Relaxed point defects in Dy5Si2BO13 (P21/m)

Each is one defect in a periodic cell, named by the atoms that it adds and removes. Nearby atoms may have rearranged, and its site needn't be the most stable one. Unless it was free, the lattice is the bulk crystal's, which may come from another functional.

O in place of one B atom (B5Dy30O79Si12, charge -4, atomic moments summing to 0.9 μB), relaxed in r2SCAN:
126
Lattice="-9.1554 -6.7213 -0.0571 4.5052 -6.7213 -7.9761 4.6501 -6.7213 8.0333" pbc="T T T"
Dy 2.372 -8.334 -7.845
O -0.536 -11.628 -6.827
O -2.968 -10.577 -6.018
O -2.515 -13.104 -5.924
Dy 0.199 -10.063 -5.525
O 3.893 -7.157 -5.465
O 1.57 -8.251 -5.345
Si -2.62 -11.778 -4.978
O 3.835 -9.751 -5.001
O 1.556 -5.219 -4.783
O 1.54 -11.873 -4.702
Si 3.06 -8.348 -4.741
O -1.177 -11.627 -4.241
O -0.814 -15.032 -4.091
O -0.683 -8.334 -3.99
O -3.778 -11.871 -3.855
O -3.391 -8.4 -3.882
O -3.469 -15.022 -3.739
Si 1.559 -5.056 -3.182
Si 1.524 -11.78 -3.09
Si -1.985 -8.361 -3.057
O 3.033 -8.188 -3.122
Si -2.01 -15.049 -3.03
O 0.76 -3.666 -2.87
O 0.741 -10.422 -2.67
Dy -4.624 -10.04 -2.613
O 0.666 -13.018 -2.502
Dy 4.533 -10.051 -2.483
O 3.012 -5.046 -2.46
O 2.996 -11.776 -2.416
Dy -4.541 -6.572 -2.447
O 0.731 -6.239 -2.447
Dy -4.539 -13.412 -2.32
Dy 4.602 -13.425 -2.346
O -2.045 -16.352 -2.065
O -2.03 -9.655 -2.062
O -2.039 -13.799 -1.975
O -2.064 -7.101 -2.012
Dy 1.138 -15.133 -1.882
Dy -1.156 -4.974 -1.923
Dy -1.183 -11.707 -1.834
Dy -8.021 -8.377 -1.849
Dy 1.141 -8.365 -1.786
Dy 7.938 -11.695 -1.714
O -3.708 -11.651 -1.196
O 5.453 -11.662 -1.145
O -4.309 -8.408 -1.074
O -6.347 -9.646 -0.856
O 4.868 -8.458 -0.858
O -4.495 -5.003 -0.894
O 4.865 -15.116 -0.848
O 2.73 -16.279 -0.682
O 2.77 -9.621 -0.71
O -6.39 -7.24 -0.709
O 2.812 -13.885 -0.593
O 2.838 -7.188 -0.627
B -5.593 -8.444 -0.333
B 3.541 -15.134 -0.164
B 3.538 -8.455 -0.18
O 0.055 -18.536 -0.051
O 0.026 -15.32 -0.096
O 0.021 -11.755 0.01
Dy -2.247 -8.432 0.039
Dy 2.207 -5.05 -0.045
O 0.04 -4.944 -0.029
Dy -2.161 -15.094 0.098
Dy 2.256 -11.766 0.116
O 0.005 -8.436 0.053
O 0.085 -1.672 0.082
B -3.59 -11.706 0.248
B 5.669 -11.675 0.294
O -2.9 -12.98 0.674
O 6.365 -12.925 0.738
O 6.524 -10.529 0.74
O -2.843 -10.535 0.781
O -4.908 -11.721 0.94
O -2.701 -6.541 0.874
O 4.366 -11.629 1.009
O -2.615 -3.505 0.975
O -5.384 -8.498 1.116
O 3.692 -15.225 1.281
O 3.634 -8.501 1.265
Dy 1.264 -15.11 1.732
Dy -1.302 -5.065 1.68
Dy -1.051 -18.491 1.806
Dy -1.167 -11.873 1.84
Dy -7.896 -8.397 1.808
Dy 1.169 -8.471 1.911
O -0.881 -14.279 2.047
O 2.236 -13.076 2.056
O 2.04 -6.35 2.052
O 2.034 -3.776 2.075
Dy -4.466 -6.701 2.244
O 2.011 -10.547 2.258
Dy 4.561 -13.427 2.42
Dy 4.519 -6.751 2.417
Dy -4.546 -10.095 2.504
O -3.119 -15.211 2.577
Dy 4.498 -10.133 2.662
O -0.681 -9.745 2.72
O -2.981 -8.481 2.666
O -0.611 -7.141 2.719
O -0.89 -16.662 3.133
Si 2.002 -5.069 3.065
Si -1.6 -15.208 3.157
O -3.057 -11.922 3.17
Si -1.469 -8.417 3.221
Si 1.852 -11.873 3.292
O 0.273 -12.428 3.365
O 3.537 -11.912 3.762
O 3.461 -5.079 3.783
O 3.771 -8.313 3.941
O 0.842 -5.068 4.162
O 1.184 -8.468 4.393
O -1.509 -14.759 4.71
Si -3.082 -11.799 4.787
O -1.468 -8.358 4.85
O 1.563 -11.425 4.963
Si 2.647 -8.33 5.077
O -3.882 -10.427 5.156
O -3.898 -13.041 5.418
O -1.61 -11.711 5.408
Dy -0.033 -10.065 5.683
O 2.505 -6.988 5.987
O 2.965 -9.464 6.189
Dy -2.128 -11.772 7.921

Dy in place of one O atom (B6Dy31O77Si12, charge +1), loosely relaxed in r2SCAN:
126
Lattice="-9.1554 -6.7213 -0.0571 4.5052 -6.7213 -7.9761 4.6501 -6.7213 8.0333" pbc="T T T"
Dy 2.21 -8.387 -7.937
O -2.549 -13.154 -6.011
O -2.463 -10.629 -5.906
O 1.501 -8.414 -5.454
O 3.819 -7.183 -5.508
Dy 0.012 -10.15 -5.447
O 3.799 -9.77 -5.174
Si -2.588 -11.935 -4.945
Si 2.995 -8.395 -4.832
O 1.537 -5.1 -4.798
O 1.494 -12.033 -4.662
O -1.154 -11.97 -4.182
O -0.88 -8.422 -4.099
O -0.692 -15.061 -3.988
O -3.841 -11.84 -3.951
O -3.431 -15.026 -3.894
O -3.505 -8.336 -3.775
O 3.007 -8.273 -3.215
Si 1.49 -5.056 -3.186
Si -2.023 -15.08 -3.079
Si 1.436 -11.787 -3.05
Si -2.059 -8.352 -3.021
O 0.617 -10.398 -2.827
O 0.634 -3.707 -2.828
O 0.632 -6.328 -2.669
Dy 4.567 -10.028 -2.65
O 2.945 -11.681 -2.458
Dy -4.665 -10.052 -2.543
O 2.941 -5.015 -2.478
Dy -4.607 -13.41 -2.439
Dy 4.534 -13.408 -2.4
Dy -4.597 -6.672 -2.415
O -2.161 -16.433 -2.179
O 0.661 -12.964 -2.196
Dy 1.154 -15.25 -1.989
O -2.12 -13.838 -2.022
O -2.125 -9.647 -2.049
O -2.087 -7.097 -2.001
Dy -1.389 -11.708 -1.867
Dy -8.033 -8.389 -1.898
Dy 1.104 -8.379 -1.857
Dy -1.257 -5.003 -1.904
Dy -1.18 -18.41 -1.667
O -3.748 -11.689 -1.217
O -3.704 -4.951 -1.205
O 4.801 -15.12 -0.961
O 5.078 -11.688 -1.047
O -4.313 -8.434 -1.009
O 4.842 -8.422 -1.008
O -6.382 -9.625 -0.837
O 2.751 -9.468 -0.766
O 2.751 -16.337 -0.748
O -6.345 -7.217 -0.73
O 2.842 -7.104 -0.701
O 2.732 -13.895 -0.629
B -5.612 -8.451 -0.297
B 3.565 -8.328 -0.252
B 3.522 -15.173 -0.211
O -0.101 -15.262 -0.137
O 0.002 -5 -0.064
Dy -2.353 -15.163 0.009
Dy 2.869 -11.43 -0.039
Dy -2.249 -8.393 0.038
O -0.049 -8.41 -0.04
Dy 2.212 -5.03 -0.026
O -0.078 -1.742 -0.046
O 0.145 -18.441 0.072
B -3.585 -11.726 0.237
B -3.547 -5.008 0.243
Dy 0.66 -13.306 0.274
B 5.703 -11.734 0.304
O 6.692 -10.667 0.447
O -2.883 -12.97 0.685
O 6.37 -12.994 0.673
O -2.829 -10.526 0.743
O -2.824 -6.254 0.678
O -2.806 -3.825 0.788
O -4.889 -11.709 0.946
O -4.844 -5.031 0.954
O 3.735 -15.255 1.22
O 4.548 -11.579 1.229
O -5.45 -8.515 1.151
O 3.772 -8.404 1.178
Dy 1.166 -1.729 1.747
Dy 1.204 -8.428 1.761
Dy -1.147 -5.057 1.782
Dy 8.053 -11.799 1.879
Dy -1.222 -11.66 1.919
Dy 1.383 -15.396 2.041
O 2.266 -13.258 2.045
O 2.064 -6.351 2.01
O 2.018 -3.793 2.068
O -0.626 -13.966 2.23
O 2.33 -10.329 2.155
Dy -4.56 -6.781 2.325
O -2.951 -15.224 2.394
Dy 4.584 -6.74 2.391
Dy -4.571 -10.118 2.492
O -2.972 -8.434 2.477
O -0.672 -7.12 2.483
Dy 4.531 -13.447 2.566
O -0.656 -9.687 2.743
O -0.622 -16.506 2.828
Si 1.763 -11.804 2.779
Dy 4.472 -10.08 2.873
Si -1.466 -15.122 3.049
Si -1.485 -8.349 3.119
Si 2.022 -5.097 3.055
O -3.003 -11.956 3.268
O 3.28 -11.857 3.785
O 3.462 -5.094 3.8
O 0.696 -11.824 4.058
O 3.913 -8.219 4.082
O 0.782 -5.104 4.078
O 1.193 -8.31 4.207
O -1.529 -14.879 4.658
O -1.512 -8.263 4.743
Si -3.036 -11.831 4.88
Si 2.602 -8.264 5.015
O -3.876 -10.48 5.21
O -1.556 -11.735 5.543
Dy 0.067 -10.063 5.459
O -3.857 -13.01 5.596
O 2.57 -9.591 5.972
O 2.469 -6.993 6.03
Dy -2.212 -11.804 7.933

Dy in place of one O atom (B6Dy31O77Si12, charge +3), loosely relaxed in r2SCAN:
126
Lattice="-9.1554 -6.7213 -0.0571 4.5052 -6.7213 -7.9761 4.6501 -6.7213 8.0333" pbc="T T T"
O -2.847 -12.679 -6.424
O -2.485 -10.264 -5.945
Dy -0.06 -10.065 -5.704
O 1.542 -8.41 -5.496
O 3.932 -9.64 -5.419
O 3.806 -7.068 -5.208
Si -2.638 -11.68 -5.112
O 1.589 -11.423 -4.76
Si 3.019 -8.446 -4.833
O 1.423 -4.885 -4.711
O -1.205 -11.888 -4.368
O -0.52 -15.297 -3.993
O -3.841 -11.711 -4.04
O -0.69 -8.511 -4.021
O -3.221 -14.851 -3.851
O -3.377 -8.538 -3.85
Si 1.58 -11.619 -3.155
O -6.146 -8.609 -3.216
O 3.043 -8.525 -3.21
Si -1.839 -15.163 -3.061
Si 1.494 -5.011 -3.099
O 0.837 -13.054 -2.963
Si -1.951 -8.473 -3.045
O 0.69 -6.366 -2.71
Dy 4.516 -13.446 -2.594
Dy 4.512 -6.729 -2.593
O 3.042 -11.689 -2.478
O 3.009 -5.018 -2.511
O 0.68 -10.535 -2.375
Dy -4.477 -10.14 -2.383
O 0.7 -3.813 -2.366
Dy 4.639 -10.054 -2.338
O -2.104 -7.108 -2.156
O -2.165 -16.469 -2.116
Dy 1.095 -15.004 -1.982
Dy 7.733 -11.853 -1.966
O -2.096 -9.693 -1.968
O -1.499 -14.06 -1.894
Dy -1.158 -11.837 -1.77
Dy 1.19 -8.391 -1.832
Dy -1.16 -5.07 -1.726
O -3.571 -11.99 -1.271
O 5.407 -11.861 -1.144
O -4.501 -7.97 -1.054
O 4.801 -15.008 -1.008
O -3.903 -5.174 -1.048
O 4.93 -8.294 -0.95
O 2.692 -13.89 -0.78
O 2.812 -7.168 -0.751
O 2.883 -16.322 -0.691
O 2.892 -9.565 -0.661
O -6.871 -7.987 -0.471
O -5.537 -9.994 -0.403
B 3.522 -15.018 -0.265
B -5.56 -8.609 -0.202
B 3.61 -8.312 -0.226
O -0.525 -18.696 -0.095
Dy 2.259 -11.696 -0.077
Dy -5.714 -6.126 -0.137
O -0.255 -1.705 -0.064
Dy 1.123 -17.438 0.037
O 0.168 -15.51 0.017
Dy -2.211 -15.203 0.039
O 0.068 -11.983 0.015
Dy -2.19 -8.394 0.03
O -0.039 -8.258 -0.048
O 0.088 -5.058 0.036
Dy 2.317 -5.101 -0.023
Dy 6.769 -15.073 0.1
B -3.464 -11.94 0.204
B 5.507 -11.81 0.309
B -3.473 -5.074 0.383
O -2.773 -10.635 0.613
O -2.861 -3.8 0.697
O -2.641 -13.062 0.757
O 6.198 -10.547 0.762
O -2.627 -6.218 0.779
O 6.191 -13.004 0.904
O -4.744 -12.001 0.946
O 4.197 -11.803 1.007
O 3.713 -14.976 1.184
O 3.75 -8.267 1.226
O -5.28 -8.077 1.209
Dy -8.045 -8.276 1.59
Dy 1.246 -8.326 1.748
Dy -1.112 -11.736 1.829
Dy 1.249 -14.929 1.904
Dy -1.004 -4.999 1.865
Dy 7.813 -11.829 1.961
O 2.102 -10.39 1.991
O 1.968 -6.21 2.034
O 2.126 -3.628 1.969
O 2.043 -12.946 2.171
Dy -4.539 -10.073 2.153
O -0.586 -9.593 2.327
O -0.661 -16.415 2.443
Dy 4.537 -10.047 2.378
O -2.869 -8.475 2.351
O -2.96 -15.153 2.534
Dy -4.448 -13.446 2.569
Dy 4.582 -13.41 2.587
Dy -4.163 -6.691 2.704
O -0.65 -13.838 2.858
O -0.749 -7.002 2.945
Si 2.073 -4.901 2.995
Si 2.02 -11.593 3.077
Si -1.436 -8.477 3.116
Si -1.488 -15.236 3.19
O -2.868 -11.508 3.336
O -5.605 -11.647 3.624
O 3.428 -11.624 3.875
O 0.702 -11.578 4.019
O 3.846 -8.525 4.013
O 0.927 -4.923 4.126
O 1.128 -8.5 4.156
O -1.571 -8.713 4.717
Si -2.999 -11.801 4.926
Si 2.535 -8.532 4.949
Dy 0.214 -13.497 5.081
O -3.91 -13.137 5.067
O -1.567 -12.063 5.714
Dy 0.016 -10.117 5.714
O -3.774 -10.626 5.758
O 2.507 -7.212 5.906
O 2.443 -9.787 5.996
Dy 5.462 -8.402 6.089

Dy in place of one O atom (B6Dy31O77Si12, charge +5), loosely relaxed in r2SCAN:
126
Lattice="-9.1554 -6.7213 -0.0571 4.5052 -6.7213 -7.9761 4.6501 -6.7213 8.0333" pbc="T T T"
Dy 2.217 -8.412 -7.955
O -2.634 -13.101 -6.054
O -2.587 -10.564 -5.957
Dy 0.01 -10.121 -5.491
O 1.583 -8.46 -5.478
Dy 0.092 -6.774 -5.381
O 3.859 -7.104 -5.309
O 3.898 -9.746 -5.185
Si -2.591 -11.88 -5.018
Si 3.052 -8.412 -4.796
O 1.54 -5.015 -4.806
O 1.479 -12.062 -4.647
O -1.114 -11.92 -4.321
O -0.989 -8.412 -4.236
O -0.592 -15.14 -3.942
O -3.331 -15.004 -3.8
O -3.599 -11.803 -3.758
O -3.542 -8.237 -3.803
O 3.039 -8.35 -3.174
Si 1.488 -5.059 -3.189
Si 1.437 -11.635 -3.081
Si -2.078 -8.311 -3.075
Si -1.917 -15.156 -3.012
O 0.68 -10.21 -3.014
O 0.662 -6.405 -2.81
O 0.575 -3.781 -2.765
Dy 4.588 -10.034 -2.582
Dy 4.544 -13.433 -2.528
O 2.96 -11.675 -2.52
Dy -4.698 -10.011 -2.534
O 2.946 -5.032 -2.488
Dy -4.626 -6.691 -2.39
Dy 4.476 -6.711 -2.434
Dy -1.653 -11.697 -2.189
O -2.139 -16.496 -2.078
O -2.166 -9.615 -2.109
Dy 1.199 -15.316 -1.97
O 0.58 -12.554 -1.974
O -2.028 -7.1 -2.006
O -1.818 -13.965 -1.89
Dy 1.159 -8.369 -1.805
Dy -1.192 -5.045 -1.8
Dy 1.108 -1.741 -1.804
Dy 7.956 -11.816 -1.694
O -3.726 -11.673 -1.215
O -3.705 -5.001 -1.225
O 5.057 -11.797 -1.022
O -4.319 -8.411 -0.999
O 4.866 -8.353 -0.98
O 4.759 -15.039 -0.929
O -6.349 -9.657 -0.81
O -6.377 -7.225 -0.753
O 2.783 -16.352 -0.725
O 2.595 -13.933 -0.677
O 2.83 -9.565 -0.718
O 2.801 -7.168 -0.659
B -5.626 -8.437 -0.296
B 3.464 -15.091 -0.214
Dy 2.841 -11.675 -0.171
B 3.574 -8.372 -0.21
O 0.06 -18.518 0.002
Dy -2.413 -15.363 0.016
O 0.001 -15.3 -0.003
Dy -0.003 -13.268 0.027
O -0.027 -8.629 -0.012
Dy -2.226 -8.364 0.013
O 0.099 -5.131 -0.021
Dy 2.314 -5.069 0.023
O -0.078 -1.767 0.011
B -3.369 -11.631 0.197
B -3.551 -5.018 0.226
O -2.038 -12.535 0.307
B 5.607 -11.847 0.349
O 6.43 -10.667 0.641
O 6.382 -13.028 0.724
O -2.801 -6.238 0.676
O -2.852 -10.401 0.798
O -2.808 -3.825 0.753
O -4.858 -5.024 0.926
O -4.561 -12.004 0.978
O 3.62 -15.067 1.243
O 4.395 -11.809 1.241
O -5.479 -8.475 1.152
O 3.817 -8.416 1.217
O 1.461 -12.607 1.576
Dy 8.041 -11.811 1.846
Dy 1.218 -8.361 1.784
Dy -1.148 -5.029 1.8
Dy 1.188 -1.724 1.783
Dy 1.354 -15.275 1.989
O 2.145 -3.794 2.036
O 2.172 -6.341 2.099
O 2.227 -10.295 2.199
O -0.688 -13.905 2.317
Dy -1.233 -11.601 2.264
Dy -4.53 -6.771 2.287
O -2.972 -15.139 2.378
Dy -4.551 -10.102 2.38
O -2.949 -8.384 2.437
O -0.63 -9.601 2.645
O -0.621 -7.038 2.599
Dy 4.494 -6.788 2.647
O -0.636 -16.487 2.746
Dy 4.543 -10.096 2.683
Si 1.86 -11.694 2.929
Si -1.485 -15.126 3.066
Si -1.483 -8.303 3.106
Si 2.075 -5.042 3.087
O -3.03 -11.872 3.279
O 3.223 -12.091 3.713
O -5.645 -11.742 3.785
O 0.579 -11.733 3.925
O 3.858 -8.423 4.069
O 0.854 -5.041 4.116
O 1.154 -8.391 4.232
O -1.556 -14.977 4.682
O -1.542 -8.314 4.733
Si -3.053 -11.873 4.912
Si 2.57 -8.399 5.02
O -3.893 -13.149 5.395
O -3.856 -10.576 5.42
O -1.554 -11.784 5.51
Dy 0.048 -10.05 5.608
O 2.505 -9.694 6.008
O 2.488 -7.097 6
Dy -2.265 -11.8 7.933

Dy in place of one O atom (B6Dy31O77Si12, charge -1), loosely relaxed in r2SCAN:
126
Lattice="-9.1554 -6.7213 -0.0571 4.5052 -6.7213 -7.9761 4.6501 -6.7213 8.0333" pbc="T T T"
O -2.597 -13.083 -6.092
O -2.505 -10.554 -5.93
O 3.843 -7.116 -5.669
Dy 0.082 -10.174 -5.587
O 1.539 -8.32 -5.641
O 3.809 -9.641 -5.211
Si -2.497 -11.875 -4.972
Si 2.982 -8.263 -4.888
O 1.505 -5.205 -4.843
O -0.978 -12.015 -4.389
O -0.617 -14.854 -4.078
O -0.782 -8.42 -4.128
O -3.674 -11.841 -3.886
O -3.267 -15.29 -3.841
Dy 1.244 -13.234 -3.685
O -3.431 -8.399 -3.741
Si 1.632 -10.672 -3.282
O 3.087 -7.889 -3.317
Si 1.526 -5.075 -3.222
Si -1.877 -14.987 -3.046
Si -1.952 -8.418 -3.039
O 0.709 -3.702 -2.881
Dy 4.319 -10.033 -2.679
O 2.803 -11.882 -2.617
Dy -4.597 -10.096 -2.558
O 3.003 -5.028 -2.552
O 0.689 -6.278 -2.544
Dy -4.485 -13.387 -2.381
Dy -4.527 -6.743 -2.448
Dy 4.534 -13.382 -2.326
O -2.215 -13.703 -2.097
O -2.034 -7.123 -2.051
O -2.016 -9.684 -2.026
O -1.531 -16.126 -1.919
Dy -1.167 -5.016 -1.864
Dy 1.107 -1.738 -1.86
O 0.398 -13.29 -1.787
Dy 7.876 -11.679 -1.772
O 0.695 -10.544 -1.849
Dy 1.28 -8.344 -1.807
Dy 0.944 -15.379 -1.475
Dy -1.162 -11.762 -1.516
O -3.608 -4.938 -1.389
O 5.466 -11.566 -1.276
O -3.792 -11.624 -1.113
O 4.858 -15.19 -0.976
O 4.932 -8.491 -1.047
O -6.39 -9.69 -0.883
O -4.307 -8.462 -0.933
O 2.803 -16.414 -0.76
O 2.873 -9.604 -0.757
O 2.818 -13.976 -0.704
O 2.938 -7.182 -0.65
O -6.334 -7.257 -0.615
B 3.548 -15.178 -0.253
Dy 2.021 -11.803 -0.266
B -5.649 -8.571 -0.293
B 3.666 -8.473 -0.273
O 0.012 -18.298 -0.072
O 0.041 -5.064 -0.076
Dy 2.251 -5.076 -0.065
O -0.031 -1.803 -0.054
Dy 6.934 -15.068 0.04
Dy -2.15 -8.391 -0.01
O 0.027 -8.375 0.025
Dy -2.279 -15.093 0.066
B -3.479 -4.962 0.063
B 5.57 -11.664 0.189
B -3.581 -11.677 0.314
O -0.049 -11.739 0.342
O -0.08 -15.325 0.366
O -2.795 -6.23 0.48
O 6.36 -12.892 0.573
O -2.71 -3.809 0.618
O -2.852 -12.957 0.699
O -4.836 -4.924 0.677
O -2.783 -10.526 0.845
O 6.33 -10.492 0.765
O 4.268 -11.736 0.875
O -4.883 -11.676 1.045
O 3.7 -15.206 1.18
O -5.57 -8.747 1.171
O 3.876 -8.487 1.159
Dy 7.992 -11.725 1.811
Dy 1.233 -8.441 1.796
Dy -4.752 -6.783 1.757
Dy -1.109 -4.969 1.763
Dy 1.153 -1.769 1.774
O 1.721 -3.944 1.899
Dy 1.292 -15.176 1.99
O 2.098 -13.08 1.992
Dy -1.153 -11.845 2.058
O 2.108 -10.461 2.057
O 2.165 -6.433 2.099
Dy 4.534 -13.465 2.322
O -2.966 -8.293 2.423
Dy 4.546 -6.758 2.397
O -2.945 -15.156 2.526
Dy 4.605 -10.133 2.495
O -0.68 -7.127 2.476
Dy -4.432 -10.084 2.59
O -0.62 -13.918 2.689
O -0.708 -9.756 2.829
O -0.695 -16.562 2.969
Si 2.02 -11.791 2.983
Si 1.932 -5.093 3.018
Si -1.477 -8.379 3.102
Si -1.486 -15.165 3.233
O -3.072 -12.012 3.252
O 3.448 -11.829 3.769
O 3.339 -4.891 3.817
O 3.818 -8.334 3.904
O 0.74 -11.809 3.968
O 0.667 -5.141 4.008
O 1.129 -8.382 4.231
O -1.651 -8.186 4.717
O -1.51 -14.998 4.85
Si -3.03 -11.859 4.858
Si 2.596 -8.344 4.945
O -3.763 -10.448 5.122
O -1.527 -11.843 5.482
Dy -0.006 -10.068 5.458
O -3.882 -13.03 5.562
O 2.672 -9.614 5.948
O 2.521 -7.052 5.94
Dy -2.322 -11.8 7.911

Dy in place of one O atom (B6Dy31O77Si12, charge -3), loosely relaxed in r2SCAN:
126
Lattice="-9.1554 -6.7213 -0.0571 4.5052 -6.7213 -7.9761 4.6501 -6.7213 8.0333" pbc="T T T"
Dy 2.413 -8.4 -7.808
O -2.716 -13.088 -6.113
O -2.655 -10.532 -6.039
O 1.399 -8.31 -5.744
Dy -0.111 -10.108 -5.647
O 3.644 -7.247 -5.601
O 3.724 -9.675 -5.418
Si -2.705 -11.834 -5.07
Si 2.75 -8.483 -4.775
O 1.484 -5.182 -4.835
O -1.247 -11.893 -4.392
O -1.07 -15.114 -4.348
O -0.942 -8.296 -4.261
O -3.943 -11.853 -4.052
O -3.499 -8.416 -3.779
Dy 2.347 -12.956 -3.586
O 5.641 -8.547 -3.624
Si 1.49 -10.485 -3.528
O 3.042 -7.934 -3.246
Si 1.47 -5.065 -3.216
Si -2.021 -15.044 -3.057
Si -2.011 -8.425 -3.093
O 0.682 -3.685 -2.858
O 0.529 -13.555 -2.766
Dy -4.655 -10.104 -2.585
O 0.611 -6.278 -2.587
Dy 4.242 -10.069 -2.504
Dy -4.566 -6.741 -2.495
O 2.929 -5.029 -2.532
Dy -4.527 -13.407 -2.389
O -2.185 -13.686 -2.157
Dy -0.751 -11.801 -2.131
O -1.959 -9.74 -2.138
O -2.059 -7.158 -2.066
O -1.57 -16.131 -1.935
Dy 4.876 -13.346 -1.869
O 3.322 -11.919 -1.873
Dy 1.145 -1.709 -1.852
Dy -1.139 -18.389 -1.824
O 0.926 -10.441 -1.782
Dy -1.206 -5.066 -1.841
Dy 1.051 -15.335 -1.657
Dy 1.244 -8.284 -1.743
O -3.671 -5.07 -1.264
O -3.951 -11.642 -1.154
O 5.776 -11.417 -1.209
O -4.273 -8.46 -1.075
O -6.348 -9.643 -0.86
O 4.918 -8.425 -0.921
O 4.913 -15.246 -0.75
O 2.769 -14.098 -0.753
O -6.296 -7.218 -0.806
O 2.871 -16.507 -0.714
O 2.839 -9.457 -0.62
O 2.927 -7.082 -0.621
B -5.58 -8.461 -0.35
B 3.498 -15.241 -0.206
B 3.645 -8.343 -0.17
Dy 2.131 -11.615 -0.12
O 0.055 -5.007 -0.085
O 0.041 -18.443 -0.027
Dy -2.219 -15.047 0.038
O -0.053 -12.092 -0.024
Dy -2.231 -8.455 -0.026
Dy 2.275 -5 -0.049
O 0.074 -1.765 -0.018
O -0.029 -8.264 0.057
O -0.023 -15.224 0.198
B -3.642 -11.706 0.24
B 5.706 -11.568 0.248
B -3.523 -5.108 0.18
O 6.355 -12.885 0.591
O -2.766 -6.325 0.594
O -2.94 -12.978 0.679
O -2.851 -10.544 0.727
O -2.773 -3.897 0.67
O 4.337 -11.65 0.85
O 6.41 -10.445 0.899
O -4.849 -5.129 0.853
O -4.923 -11.711 1.04
O -5.4 -8.508 1.069
O 3.525 -15.152 1.224
O 3.799 -8.368 1.269
Dy -1.201 -11.847 1.701
Dy -1.155 -5.007 1.736
Dy 1.188 -8.379 1.829
Dy 1.242 -15.107 1.906
Dy 8.037 -11.817 1.891
Dy 1.077 -1.732 1.923
O 2.053 -12.982 1.995
O 1.908 -3.82 2.041
O 2.087 -10.417 2.054
O 2.024 -6.351 2.077
Dy 4.504 -13.424 2.315
Dy -4.603 -6.772 2.337
O -2.979 -15.084 2.53
Dy -4.598 -10.078 2.486
Dy 4.637 -10.075 2.516
O -0.634 -9.784 2.47
O -2.994 -8.464 2.507
Dy 4.558 -6.703 2.506
O -0.672 -13.849 2.623
O -0.775 -7.182 2.664
O -0.717 -16.496 2.824
Si 2.016 -11.724 3.023
Si -1.49 -8.591 3.106
Si 1.897 -5.074 3.082
Si -1.499 -15.126 3.178
O -3.001 -11.849 3.173
O 3.469 -11.761 3.755
O 3.341 -5.023 3.848
O 3.835 -8.367 3.967
O 0.813 -11.739 4.078
O 0.629 -5.134 4.078
O 1.165 -8.354 4.338
O -1.548 -8.665 4.724
O -1.515 -15.037 4.791
Si -2.969 -11.816 4.783
Si 2.637 -8.392 5.028
O -3.81 -10.501 5.196
O -3.811 -13.068 5.365
O -1.502 -11.8 5.456
Dy 0.079 -10.078 5.611
O 2.631 -9.687 6.008
O 2.684 -7.127 6.074
Dy -2.262 -11.866 7.906
